Relaxed structures from a DFT study of Hg on Ga's site in GaN (P63mc)

They can include metastable forms and reference structures, such as a clean host or a free molecule. Learned potentials proposed many of the starting structures, and made any amorphous part.

A periodic cell (Ga149HgN150, charge +1, net moment 2 μB), relaxed in DD-r2SCAN (18.4% exact exchange):
300
Lattice="15.8551 0 0 -7.9275 13.7309 0 0 0 15.4707" pbc="T T T"
Ga 0.04 1.741 0.012
Ga 9.511 1.83 0
Ga 12.688 1.763 0.02
Ga 1.649 4.567 0.007
Ga 4.776 4.578 0.001
Ga 7.916 4.584 0.001
Ga 11.041 4.615 0.02
Ga 6.335 7.325 -0.001
Ga 9.493 7.336 0
Ga -3.229 7.403 0.012
Ga 0.023 7.384 0.007
Ga -4.775 10.091 0.001
Ga 1.596 10.087 0.001
Ga 4.754 10.063 -0.001
Ga 7.919 10.065 -0.001
Ga -6.332 12.79 0.001
Ga 3.171 12.803 0.001
Ga 6.343 12.793 0
N 3.172 1.828 1.944
N 6.345 1.832 1.943
N 9.517 1.833 1.944
N 1.592 4.573 1.946
N 4.76 4.578 1.944
N 7.926 4.58 1.944
N -0.001 7.331 1.946
N 3.165 7.32 1.943
N 6.338 7.323 1.943
N 9.509 7.324 1.945
N -4.765 10.074 1.946
N -1.587 10.073 1.944
N 1.588 10.073 1.944
N 4.754 10.067 1.943
N 7.922 10.067 1.943
N -6.343 12.807 1.946
N -3.172 12.816 1.943
N 0.002 12.818 1.943
N 3.172 12.813 1.944
N 6.341 12.813 1.945
N 0.006 1.814 1.952
N 12.687 1.823 1.95
N 11.093 4.584 1.95
N -3.183 7.338 1.952
N -1.584 4.578 2.196
Ga 1.6 0.899 2.587
Ga 4.761 0.914 2.578
Ga 7.927 0.916 2.579
Ga 11.09 0.904 2.585
Ga 14.274 0.903 2.593
Ga 0.061 3.618 2.616
Ga 12.626 3.629 2.612
Ga 3.187 3.656 2.583
Ga 6.343 3.66 2.581
Ga 9.499 3.66 2.585
Ga 1.585 6.408 2.585
Ga 4.755 6.408 2.579
Ga 7.922 6.411 2.58
Ga 11.09 6.418 2.593
Ga -1.593 6.483 2.616
Ga -3.179 9.176 2.587
Ga 0.002 9.171 2.583
Ga 3.17 9.153 2.579
Ga 6.338 9.152 2.579
Ga 9.507 9.157 2.581
Ga -4.755 11.901 2.583
Ga -1.585 11.906 2.578
Ga 1.584 11.902 2.581
Ga 4.756 11.895 2.58
Ga 7.927 11.894 2.581
N 1.588 0.913 4.527
N 4.758 0.916 4.521
N 7.929 0.917 4.521
N 11.099 0.915 4.525
N 14.27 0.914 4.531
N 0.007 3.655 4.546
N 3.172 3.661 4.525
N 6.342 3.661 4.523
N 9.512 3.663 4.525
N 12.676 3.658 4.544
N -1.588 6.418 4.546
N 1.582 6.406 4.526
N 4.754 6.407 4.522
N 7.925 6.408 4.523
N 11.097 6.409 4.531
N -3.173 9.158 4.527
N 0 9.156 4.525
N 3.169 9.153 4.522
N 6.34 9.153 4.522
N 9.511 9.155 4.523
N -4.755 11.901 4.525
N -1.585 11.902 4.521
N 1.585 11.901 4.523
N 4.755 11.899 4.523
N 7.927 11.899 4.523
Ga 0.004 1.817 5.172
Ga 3.175 1.829 5.159
Ga 6.343 1.831 5.157
Ga 9.511 1.83 5.159
Ga 12.682 1.82 5.171
Ga -1.585 4.578 5.166
Ga 1.596 4.58 5.17
Ga 4.759 4.578 5.158
Ga 7.924 4.579 5.159
Ga 11.088 4.582 5.171
Ga -3.181 7.334 5.172
Ga 0.008 7.332 5.17
Ga 3.172 7.324 5.158
Ga 6.339 7.324 5.157
Ga 9.506 7.327 5.159
Ga -4.761 10.073 5.16
Ga -1.586 10.075 5.159
Ga 1.587 10.072 5.158
Ga 4.755 10.067 5.157
Ga 7.924 10.068 5.158
Ga -6.342 12.811 5.16
Ga -3.17 12.817 5.158
Ga 0 12.817 5.157
Ga 3.17 12.812 5.159
Ga 6.341 12.808 5.159
N 0.001 1.829 7.11
N 3.173 1.83 7.101
N 6.343 1.831 7.1
N 9.513 1.831 7.101
N 12.684 1.831 7.11
N -1.585 4.578 7.107
N 1.586 4.577 7.109
N 4.757 4.577 7.101
N 7.927 4.578 7.101
N 11.098 4.578 7.11
N -3.173 7.326 7.11
N 0 7.325 7.109
N 3.17 7.323 7.1
N 6.34 7.323 7.1
N 9.509 7.324 7.101
N -4.759 10.07 7.101
N -1.586 10.072 7.101
N 1.585 10.07 7.101
N 4.755 10.068 7.1
N 7.925 10.068 7.1
N -6.343 12.813 7.101
N -3.171 12.816 7.1
N 0 12.817 7.1
N 3.171 12.815 7.101
N 6.341 12.812 7.101
Ga 1.591 0.911 7.734
Ga 4.758 0.915 7.735
Ga 7.926 0.915 7.735
Ga 11.094 0.913 7.735
Ga 14.269 0.908 7.734
Ga 0.001 3.66 7.74
Ga 3.175 3.659 7.735
Ga 6.342 3.661 7.734
Ga 9.508 3.66 7.735
Ga 12.684 3.662 7.74
Ga -1.587 6.41 7.74
Ga 1.588 6.41 7.736
Ga 4.756 6.408 7.735
Ga 7.924 6.409 7.735
Ga 11.092 6.412 7.734
Ga -3.173 9.162 7.734
Ga -0.001 9.16 7.735
Ga 3.17 9.154 7.735
Ga 6.34 9.153 7.734
Ga 9.51 9.155 7.734
Ga -4.756 11.901 7.734
Ga -1.586 11.903 7.735
Ga 1.584 11.901 7.734
Ga 4.755 11.897 7.735
Ga 7.927 11.897 7.734
N 1.59 0.911 9.675
N 4.758 0.915 9.679
N 7.928 0.916 9.679
N 11.096 0.914 9.678
N 14.269 0.908 9.675
N 0 3.66 9.688
N 3.174 3.659 9.678
N 6.342 3.661 9.678
N 9.51 3.661 9.678
N 12.686 3.663 9.69
N -1.588 6.41 9.688
N 1.586 6.408 9.679
N 4.754 6.407 9.679
N 7.924 6.408 9.679
N 11.092 6.412 9.675
N -3.173 9.161 9.675
N -0.001 9.159 9.678
N 3.169 9.153 9.679
N 6.339 9.153 9.678
N 9.51 9.155 9.678
N -4.756 11.901 9.676
N -1.585 11.902 9.679
N 1.585 11.901 9.678
N 4.755 11.898 9.679
N 7.926 11.898 9.678
Ga 0.003 1.817 10.297
Ga 3.173 1.828 10.311
Ga 6.342 1.831 10.311
Ga 9.511 1.83 10.311
Ga 12.684 1.82 10.298
Ga -1.582 4.58 10.313
Ga 1.594 4.578 10.303
Ga 4.759 4.577 10.31
Ga 7.924 4.579 10.31
Ga 11.089 4.583 10.298
Ga -3.182 7.333 10.297
Ga 0.005 7.331 10.303
Ga 3.172 7.324 10.313
Ga 6.339 7.323 10.311
Ga 9.506 7.327 10.311
Ga -4.761 10.073 10.309
Ga -1.587 10.074 10.311
Ga 1.586 10.072 10.31
Ga 4.755 10.067 10.311
Ga 7.924 10.068 10.311
Ga -6.342 12.811 10.309
Ga -3.171 12.816 10.311
Ga 0 12.817 10.311
Ga 3.17 12.813 10.31
Ga 6.341 12.808 10.311
N 0.003 1.804 12.239
N 12.687 1.818 12.245
N 1.598 4.578 12.249
N 11.089 4.587 12.245
N -3.193 7.34 12.239
N 0.007 7.334 12.249
N 3.172 1.828 12.257
N 6.344 1.831 12.256
N 9.516 1.833 12.258
N -1.577 4.582 12.289
N 4.761 4.577 12.254
N 7.927 4.579 12.255
N 3.167 7.321 12.26
N 6.337 7.322 12.257
N 9.506 7.326 12.257
N -4.765 10.073 12.252
N -1.588 10.073 12.257
N 1.588 10.073 12.254
N 4.753 10.066 12.257
N 7.922 10.067 12.255
N -6.343 12.807 12.252
N -3.171 12.816 12.255
N 0.001 12.818 12.256
N 3.172 12.814 12.255
N 6.34 12.808 12.257
Ga 0.036 3.626 12.844
Ga 12.666 3.652 12.818
Ga -1.599 6.458 12.844
Ga 1.595 0.899 12.888
Ga 4.761 0.914 12.889
Ga 7.928 0.916 12.889
Ga 11.096 0.91 12.883
Ga 14.273 0.904 12.884
Ga 3.184 3.657 12.886
Ga 6.344 3.661 12.886
Ga 9.507 3.663 12.883
Ga 1.583 6.407 12.888
Ga 4.755 6.407 12.889
Ga 7.921 6.41 12.888
Ga 11.09 6.418 12.884
Ga -3.181 9.171 12.888
Ga 0.002 9.168 12.886
Ga 3.169 9.154 12.889
Ga 6.338 9.152 12.888
Ga 9.508 9.158 12.888
Ga -4.756 11.901 12.887
Ga -1.585 11.905 12.889
Ga 1.585 11.903 12.886
Ga 4.755 11.895 12.888
Ga 7.928 11.895 12.888
N 1.619 0.868 14.832
N 4.768 0.914 14.834
N 7.933 0.919 14.834
N 11.092 0.904 14.833
N 14.277 0.9 14.836
N 0.198 3.496 14.779
N 12.488 3.549 14.766
N 3.21 3.651 14.832
N 6.35 3.659 14.832
N 9.5 3.662 14.833
N 1.569 6.399 14.84
N 4.751 6.406 14.836
N 7.92 6.41 14.835
N 11.089 6.422 14.836
N -1.63 6.663 14.779
N -3.195 9.208 14.832
N 0.009 9.194 14.832
N 3.166 9.151 14.836
N 6.337 9.151 14.834
N 9.506 9.159 14.835
N -4.752 11.904 14.831
N -1.582 11.911 14.834
N 1.587 11.909 14.832
N 4.754 11.894 14.835
N 7.928 11.893 14.835
Hg -1.452 4.655 15.372
Ga 3.183 1.817 15.468
Ga 6.347 1.83 15.469
Ga 3.169 7.322 15.469
Ga -1.592 10.087 15.468
Ga -3.169 12.817 15.468
Ga 0.001 12.821 15.469

A periodic cell (Ga149HgN150, net moment 1 μB), relaxed in DD-r2SCAN (18.4% exact exchange):
300
Lattice="15.8551 0 0 -7.9275 13.7309 0 0 0 15.4707" pbc="T T T"
Ga 0.034 1.79 -0.001
Ga 6.345 1.831 -0.001
Ga 9.512 1.831 0.002
Ga 12.688 1.769 0.026
Ga 4.771 4.579 0
Ga 7.917 4.583 0.002
Ga 11.047 4.612 0.026
Ga 6.338 7.325 -0.001
Ga 9.505 7.333 0
Ga -3.19 7.374 -0.001
Ga -4.767 10.085 0.002
Ga 1.594 10.082 0
Ga 4.756 10.065 -0.001
Ga 7.923 10.067 0
Ga -6.334 12.799 0.002
Ga 0.001 12.818 -0.001
Ga 3.171 12.804 0.002
Ga 6.346 12.804 0
Hg -1.49 4.632 0.06
N 0.003 1.824 1.948
N 3.171 1.829 1.942
N 6.343 1.832 1.944
N 9.514 1.832 1.947
N 1.579 4.569 1.942
N 4.757 4.577 1.945
N 7.924 4.578 1.946
N -3.176 7.33 1.948
N -0.011 7.322 1.942
N 3.164 7.32 1.942
N 6.339 7.323 1.944
N 9.511 7.323 1.946
N -4.762 10.072 1.947
N -1.587 10.071 1.942
N 1.586 10.07 1.945
N 4.754 10.067 1.944
N 7.924 10.068 1.944
N -6.343 12.81 1.947
N -3.172 12.816 1.943
N 0.001 12.816 1.944
N 3.17 12.812 1.946
N 6.341 12.815 1.946
N 12.681 1.825 1.956
N 11.092 4.578 1.956
N -1.605 4.566 2.218
Ga 1.589 0.909 2.58
Ga 4.757 0.915 2.576
Ga 7.926 0.915 2.579
Ga 11.093 0.908 2.587
Ga 14.274 0.914 2.588
Ga 0.014 3.641 2.627
Ga 12.653 3.644 2.638
Ga 3.17 3.66 2.576
Ga 6.339 3.661 2.58
Ga 9.503 3.661 2.587
Ga -1.597 6.431 2.627
Ga 1.575 6.402 2.575
Ga 4.752 6.408 2.577
Ga 7.924 6.41 2.579
Ga 11.099 6.413 2.588
Ga -3.175 9.161 2.58
Ga -0.002 9.155 2.576
Ga 3.168 9.151 2.577
Ga 6.339 9.153 2.579
Ga 9.51 9.155 2.579
Ga -4.756 11.901 2.581
Ga -1.586 11.901 2.576
Ga 1.583 11.899 2.58
Ga 4.756 11.897 2.579
Ga 7.927 11.898 2.579
N 1.587 0.911 4.525
N 4.757 0.915 4.521
N 7.926 0.915 4.523
N 11.094 0.91 4.528
N 14.268 0.914 4.532
N 3.173 3.661 4.522
N 6.34 3.661 4.523
N 9.506 3.661 4.528
N 1.582 6.406 4.523
N 4.755 6.408 4.521
N 7.924 6.408 4.523
N 11.096 6.408 4.532
N -3.175 9.158 4.525
N 0 9.156 4.522
N 3.17 9.153 4.521
N 6.34 9.153 4.523
N 9.51 9.155 4.523
N -4.756 11.901 4.524
N -1.586 11.901 4.521
N 1.584 11.9 4.523
N 4.755 11.898 4.523
N 7.926 11.898 4.523
N 0.016 3.649 4.567
N 12.658 3.647 4.574
N -1.589 6.429 4.567
Ga -1.589 4.575 5.149
Ga 0.004 1.82 5.173
Ga 3.172 1.83 5.154
Ga 6.341 1.83 5.156
Ga 9.51 1.829 5.16
Ga 12.678 1.819 5.177
Ga 1.593 4.578 5.169
Ga 4.756 4.577 5.155
Ga 7.922 4.578 5.159
Ga 11.085 4.579 5.177
Ga -3.179 7.332 5.173
Ga 0.004 7.33 5.169
Ga 3.169 7.322 5.152
Ga 6.339 7.323 5.156
Ga 9.508 7.325 5.157
Ga -4.76 10.072 5.157
Ga -1.586 10.071 5.154
Ga 1.585 10.07 5.155
Ga 4.755 10.067 5.156
Ga 7.925 10.068 5.157
Ga -6.342 12.812 5.157
Ga -3.171 12.816 5.156
Ga -0.002 12.815 5.156
Ga 3.169 12.811 5.159
Ga 6.341 12.811 5.157
N 0.001 1.824 7.113
N 3.173 1.83 7.098
N 6.342 1.831 7.101
N 9.511 1.83 7.103
N 12.682 1.824 7.117
N -1.587 4.577 7.103
N 1.591 4.578 7.109
N 4.758 4.578 7.099
N 7.925 4.578 7.102
N 11.091 4.579 7.117
N -3.177 7.328 7.113
N 0.003 7.328 7.109
N 3.173 7.325 7.096
N 6.34 7.323 7.1
N 9.507 7.325 7.1
N -4.76 10.071 7.1
N -1.586 10.072 7.098
N 1.586 10.071 7.099
N 4.756 10.068 7.1
N 7.925 10.069 7.101
N -6.343 12.813 7.1
N -3.171 12.816 7.1
N 0 12.816 7.101
N 3.17 12.813 7.102
N 6.341 12.81 7.1
Ga 1.59 0.911 7.734
Ga 4.757 0.915 7.734
Ga 7.926 0.915 7.736
Ga 11.094 0.911 7.738
Ga 14.27 0.908 7.736
Ga 0 3.661 7.73
Ga 3.175 3.659 7.733
Ga 6.341 3.661 7.734
Ga 9.507 3.66 7.738
Ga 12.684 3.662 7.733
Ga -1.586 6.408 7.73
Ga 1.59 6.411 7.732
Ga 4.755 6.408 7.733
Ga 7.925 6.409 7.735
Ga 11.091 6.412 7.736
Ga -3.172 9.161 7.734
Ga 0 9.159 7.733
Ga 3.17 9.154 7.733
Ga 6.34 9.153 7.734
Ga 9.511 9.155 7.734
Ga -4.757 11.901 7.733
Ga -1.586 11.901 7.734
Ga 1.584 11.9 7.734
Ga 4.756 11.898 7.735
Ga 7.927 11.898 7.734
N 1.593 0.911 9.674
N 4.758 0.915 9.678
N 7.928 0.916 9.68
N 11.094 0.913 9.68
N 14.269 0.907 9.674
N 0.003 3.66 9.676
N 3.178 3.658 9.674
N 6.343 3.661 9.678
N 9.508 3.66 9.68
N 12.684 3.662 9.682
N -1.586 6.412 9.676
N 1.591 6.412 9.67
N 4.757 6.408 9.677
N 7.926 6.409 9.68
N 11.091 6.412 9.674
N -3.172 9.163 9.674
N 0 9.162 9.674
N 3.171 9.155 9.677
N 6.341 9.154 9.679
N 9.512 9.155 9.678
N -4.756 11.901 9.677
N -1.585 11.902 9.678
N 1.585 11.902 9.678
N 4.756 11.899 9.68
N 7.928 11.899 9.678
Ga 0.003 1.821 10.296
Ga 3.173 1.83 10.312
Ga 6.342 1.831 10.313
Ga 9.512 1.83 10.314
Ga 12.685 1.823 10.297
Ga -1.581 4.58 10.303
Ga 1.594 4.58 10.296
Ga 4.758 4.578 10.311
Ga 7.925 4.579 10.313
Ga 11.092 4.583 10.297
Ga -3.178 7.331 10.296
Ga 0.007 7.33 10.296
Ga 3.172 7.324 10.313
Ga 6.34 7.324 10.313
Ga 9.509 7.326 10.314
Ga -4.758 10.072 10.311
Ga -1.586 10.072 10.312
Ga 1.586 10.071 10.311
Ga 4.756 10.068 10.313
Ga 7.926 10.069 10.312
Ga -6.341 12.813 10.311
Ga -3.171 12.816 10.312
Ga 0 12.816 10.313
Ga 3.171 12.813 10.313
Ga 6.342 12.811 10.314
N 0.003 1.808 12.229
N 12.687 1.82 12.241
N 1.604 4.585 12.231
N 11.09 4.586 12.241
N -3.189 7.338 12.229
N 0.016 7.336 12.231
N 3.172 1.83 12.257
N 6.344 1.832 12.257
N 9.516 1.833 12.26
N -1.576 4.583 12.26
N 4.762 4.578 12.254
N 7.928 4.579 12.257
N 3.174 7.325 12.257
N 6.341 7.324 12.257
N 9.509 7.326 12.259
N -4.761 10.073 12.253
N -1.586 10.072 12.257
N 1.589 10.074 12.254
N 4.756 10.069 12.257
N 7.925 10.068 12.257
N -6.341 12.81 12.253
N -3.17 12.816 12.256
N 0.001 12.818 12.257
N 3.173 12.815 12.257
N 6.342 12.811 12.259
Ga 0.032 3.642 12.847
Ga 12.681 3.66 12.816
Ga -1.587 6.446 12.847
Ga 1.588 0.909 12.89
Ga 4.758 0.916 12.891
Ga 7.929 0.917 12.891
Ga 11.101 0.914 12.886
Ga 14.276 0.913 12.884
Ga 3.177 3.662 12.887
Ga 6.344 3.662 12.889
Ga 9.512 3.665 12.886
Ga 1.584 6.407 12.882
Ga 4.756 6.408 12.89
Ga 7.926 6.41 12.891
Ga 11.099 6.415 12.884
Ga -3.176 9.16 12.89
Ga 0.003 9.159 12.887
Ga 3.17 9.154 12.89
Ga 6.341 9.154 12.89
Ga 9.512 9.157 12.89
Ga -4.756 11.901 12.89
Ga -1.585 11.902 12.891
Ga 1.586 11.902 12.889
Ga 4.757 11.898 12.891
Ga 7.929 11.898 12.89
N 0.194 3.524 14.735
N 12.467 3.537 14.745
N -1.608 6.645 14.735
N 1.613 0.875 14.833
N 4.766 0.914 14.835
N 7.931 0.918 14.837
N 11.092 0.903 14.835
N 14.277 0.907 14.835
N 3.21 3.656 14.831
N 6.35 3.66 14.834
N 9.499 3.662 14.835
N 1.578 6.404 14.832
N 4.756 6.409 14.836
N 7.925 6.411 14.837
N 11.095 6.419 14.835
N -3.192 9.198 14.833
N 0.015 9.192 14.831
N 3.171 9.154 14.836
N 6.34 9.153 14.835
N 9.508 9.159 14.836
N -4.753 11.903 14.833
N -1.582 11.909 14.835
N 1.588 11.908 14.834
N 4.757 11.897 14.837
N 7.929 11.894 14.836
Ga 3.177 1.825 15.464
Ga 1.623 4.563 15.462
Ga 3.166 7.321 15.467
Ga 0.007 7.363 15.462
Ga -1.588 10.078 15.464
Ga -3.17 12.817 15.468

A periodic cell (Ga149HgN150, charge -1), relaxed in DD-r2SCAN (18.4% exact exchange):
300
Lattice="15.8551 0 0 -7.9275 13.7309 0 0 0 15.4707" pbc="T T T"
Ga 6.342 1.831 -0.002
Ga 9.512 1.831 -0.002
Ga -1.59 4.569 0.011
Ga 1.589 4.569 0.011
Ga 7.927 4.576 -0.002
Ga -3.181 7.324 0.011
Ga 3.179 7.324 0.011
Ga -1.591 10.077 0.011
Ga 1.59 10.077 0.011
Ga 7.927 10.07 -0.001
Ga -6.343 12.815 -0.001
Ga 6.342 12.815 -0.001
N -0.001 1.826 1.941
N 3.171 1.828 1.943
N 6.342 1.831 1.944
N 9.512 1.831 1.944
N 12.683 1.828 1.943
N 4.758 4.576 1.942
N 7.927 4.577 1.944
N 11.096 4.576 1.942
N -0.001 7.323 1.936
N 6.344 7.324 1.943
N 9.51 7.324 1.943
N -4.761 10.072 1.941
N 4.76 10.072 1.941
N 7.927 10.07 1.944
N -6.343 12.815 1.944
N -3.174 12.817 1.943
N -0.001 12.818 1.942
N 3.172 12.817 1.943
N 6.342 12.815 1.944
N -1.588 4.57 1.953
N 1.586 4.57 1.953
N -3.179 7.326 1.953
N 3.178 7.326 1.953
N -1.592 10.075 1.953
N 1.59 10.075 1.953
Ga 1.585 0.915 2.577
Ga 4.756 0.915 2.578
Ga 7.927 0.916 2.579
Ga 11.098 0.915 2.578
Ga 14.269 0.915 2.577
Ga -0.001 3.656 2.577
Ga 3.174 3.659 2.578
Ga 6.342 3.662 2.579
Ga 9.512 3.662 2.579
Ga 12.68 3.659 2.578
Ga -1.584 6.409 2.57
Ga 1.583 6.409 2.57
Ga 4.76 6.406 2.578
Ga 7.927 6.408 2.578
Ga 11.094 6.406 2.578
Ga -3.177 9.157 2.577
Ga -0.001 9.151 2.57
Ga 3.175 9.157 2.577
Ga 6.342 9.154 2.577
Ga 9.512 9.154 2.577
Ga -4.758 11.9 2.577
Ga -1.587 11.904 2.578
Ga 1.585 11.904 2.578
Ga 4.756 11.9 2.577
Ga 7.927 11.9 2.578
N 1.585 0.914 4.521
N 4.756 0.916 4.521
N 7.927 0.916 4.523
N 11.097 0.916 4.521
N 14.269 0.914 4.521
N -0.001 3.654 4.513
N 3.176 3.658 4.518
N 6.342 3.661 4.523
N 9.512 3.661 4.523
N 12.677 3.658 4.518
N -1.588 6.407 4.515
N 1.586 6.407 4.515
N 4.762 6.404 4.518
N 7.927 6.407 4.521
N 11.092 6.404 4.518
N -3.178 9.158 4.513
N -0.001 9.156 4.515
N 3.177 9.158 4.513
N 6.342 9.154 4.521
N 9.511 9.154 4.521
N -4.758 11.901 4.521
N -1.586 11.907 4.518
N 1.585 11.907 4.518
N 4.757 11.901 4.521
N 7.927 11.9 4.522
Ga -1.586 4.572 5.143
Ga 1.585 4.572 5.143
Ga -3.176 7.326 5.143
Ga 3.175 7.326 5.143
Ga -1.591 10.072 5.143
Ga 1.589 10.072 5.143
Ga -0.001 1.83 5.158
Ga 3.171 1.83 5.157
Ga 6.341 1.831 5.158
Ga 9.512 1.831 5.158
Ga 12.683 1.83 5.157
Ga 4.756 4.577 5.159
Ga 7.927 4.577 5.158
Ga 11.098 4.577 5.159
Ga -0.001 7.323 5.157
Ga 6.342 7.323 5.157
Ga 9.512 7.323 5.157
Ga -4.758 10.07 5.158
Ga 4.757 10.07 5.158
Ga 7.927 10.069 5.157
Ga -6.342 12.816 5.157
Ga -3.172 12.816 5.157
Ga -0.001 12.815 5.159
Ga 3.171 12.816 5.157
Ga 6.341 12.816 5.157
N -0.001 1.826 7.101
N 3.171 1.827 7.098
N 6.341 1.831 7.101
N 9.512 1.831 7.101
N 12.683 1.827 7.098
N -1.587 4.558 7.073
N 1.585 4.558 7.073
N 4.755 4.577 7.102
N 7.927 4.577 7.101
N 11.098 4.577 7.102
N -3.189 7.332 7.073
N -0.001 7.323 7.099
N 3.187 7.332 7.073
N 6.345 7.325 7.098
N 9.509 7.325 7.098
N -4.762 10.072 7.101
N -1.602 10.079 7.073
N 1.601 10.079 7.073
N 4.76 10.072 7.101
N 7.927 10.07 7.101
N -6.343 12.815 7.101
N -3.175 12.818 7.098
N -0.001 12.815 7.102
N 3.174 12.818 7.098
N 6.342 12.815 7.101
Ga 1.585 0.916 7.736
Ga 4.755 0.915 7.736
Ga 7.927 0.914 7.737
Ga 11.099 0.915 7.736
Ga 14.269 0.916 7.736
Ga -0.001 3.665 7.73
Ga 3.167 3.66 7.738
Ga 6.34 3.662 7.737
Ga 9.514 3.662 7.737
Ga 12.687 3.66 7.738
Ga -1.607 6.396 7.71
Ga 1.606 6.396 7.71
Ga 4.756 6.412 7.738
Ga 7.927 6.409 7.736
Ga 11.098 6.412 7.738
Ga -3.169 9.152 7.73
Ga -0.001 9.178 7.71
Ga 3.168 9.152 7.73
Ga 6.341 9.154 7.736
Ga 9.512 9.154 7.736
Ga -4.757 11.9 7.736
Ga -1.589 11.898 7.738
Ga 1.588 11.898 7.738
Ga 4.756 11.9 7.736
Ga 7.927 11.9 7.734
N -1.802 6.283 9.585
N 1.801 6.283 9.585
N -0.001 9.403 9.585
N 1.584 0.91 9.681
N 4.757 0.916 9.679
N 7.927 0.921 9.68
N 11.097 0.916 9.679
N 14.27 0.91 9.681
N 3.194 3.623 9.678
N 12.66 3.623 9.678
N -0.001 3.658 9.677
N 6.346 3.659 9.68
N 9.508 3.659 9.68
N 4.801 6.407 9.678
N 7.927 6.407 9.679
N 11.052 6.407 9.678
N -3.175 9.156 9.677
N 3.174 9.156 9.677
N 6.345 9.157 9.681
N 9.509 9.157 9.681
N -4.762 11.902 9.681
N -1.608 11.94 9.678
N 1.607 11.94 9.679
N 4.761 11.902 9.681
N 7.927 11.9 9.679
Ga -0.001 1.833 10.311
Ga 3.175 1.818 10.315
Ga 6.341 1.831 10.311
Ga 9.513 1.831 10.311
Ga 12.678 1.818 10.315
Ga -1.609 4.557 10.306
Ga 1.608 4.557 10.306
Ga 4.756 4.577 10.306
Ga 7.927 4.577 10.311
Ga 11.098 4.577 10.306
Ga -3.2 7.313 10.306
Ga 3.199 7.313 10.306
Ga 6.355 7.325 10.315
Ga 9.499 7.325 10.315
Ga -4.755 10.068 10.311
Ga -1.592 10.099 10.306
Ga 1.59 10.099 10.306
Ga 4.754 10.068 10.311
Ga 7.927 10.072 10.313
Ga -6.345 12.814 10.313
Ga -3.18 12.826 10.315
Ga -0.001 12.816 10.306
Ga 3.179 12.826 10.315
Ga 6.344 12.814 10.313
Hg -0.001 7.323 10.351
N -0.001 1.832 12.259
N 3.171 1.826 12.262
N 6.341 1.831 12.258
N 9.513 1.831 12.258
N 12.683 1.826 12.262
N -1.591 4.574 12.261
N 1.59 4.574 12.26
N 4.757 4.576 12.257
N 7.927 4.578 12.258
N 11.097 4.576 12.257
N -3.177 7.32 12.261
N 3.175 7.32 12.26
N 6.346 7.325 12.262
N 9.508 7.325 12.262
N -4.757 10.069 12.259
N -1.586 10.075 12.261
N 1.585 10.075 12.261
N 4.755 10.069 12.259
N 7.927 10.071 12.259
N -6.344 12.815 12.259
N -3.176 12.818 12.262
N -0.001 12.817 12.257
N 3.174 12.818 12.262
N 6.343 12.815 12.259
N -0.001 7.323 12.554
Ga 1.584 0.916 12.891
Ga 4.756 0.916 12.893
Ga 7.927 0.915 12.888
Ga 11.098 0.916 12.893
Ga 14.27 0.916 12.891
Ga -0.001 3.67 12.888
Ga 3.171 3.66 12.89
Ga 6.341 3.662 12.888
Ga 9.513 3.662 12.888
Ga 12.683 3.66 12.89
Ga -1.602 6.399 12.932
Ga 1.601 6.399 12.932
Ga 4.757 6.409 12.89
Ga 7.927 6.408 12.893
Ga 11.096 6.409 12.89
Ga -3.165 9.15 12.888
Ga -0.001 9.172 12.932
Ga 3.163 9.15 12.888
Ga 6.34 9.155 12.891
Ga 9.513 9.155 12.891
Ga -4.757 11.899 12.891
Ga -1.588 11.901 12.89
Ga 1.586 11.901 12.89
Ga 4.756 11.899 12.891
Ga 7.927 11.9 12.892
N 1.585 0.914 14.837
N 4.757 0.916 14.838
N 7.927 0.917 14.835
N 11.097 0.916 14.838
N 14.269 0.914 14.837
N -0.001 3.661 14.839
N 3.174 3.656 14.838
N 6.343 3.661 14.835
N 9.511 3.661 14.835
N 12.68 3.656 14.838
N 4.762 6.407 14.838
N 7.927 6.406 14.838
N 11.091 6.407 14.838
N -3.172 9.154 14.84
N 3.171 9.154 14.839
N 6.343 9.155 14.837
N 9.511 9.155 14.837
N -4.758 11.901 14.837
N -1.589 11.906 14.838
N 1.588 11.906 14.838
N 4.757 11.901 14.837
N 7.927 11.9 14.837
N -1.611 6.393 14.882
N 1.61 6.393 14.882
N -0.001 9.183 14.882
Ga -0.001 7.323 15.445
Ga -0.001 1.831 15.467
Ga 3.171 1.829 15.469
Ga 12.683 1.829 15.469
Ga 4.757 4.577 15.468
Ga 11.097 4.577 15.468
Ga 6.343 7.323 15.469
Ga 9.511 7.323 15.469
Ga -4.757 10.069 15.467
Ga 4.756 10.069 15.467
Ga -3.173 12.817 15.469
Ga -0.001 12.817 15.468
Ga 3.171 12.817 15.469
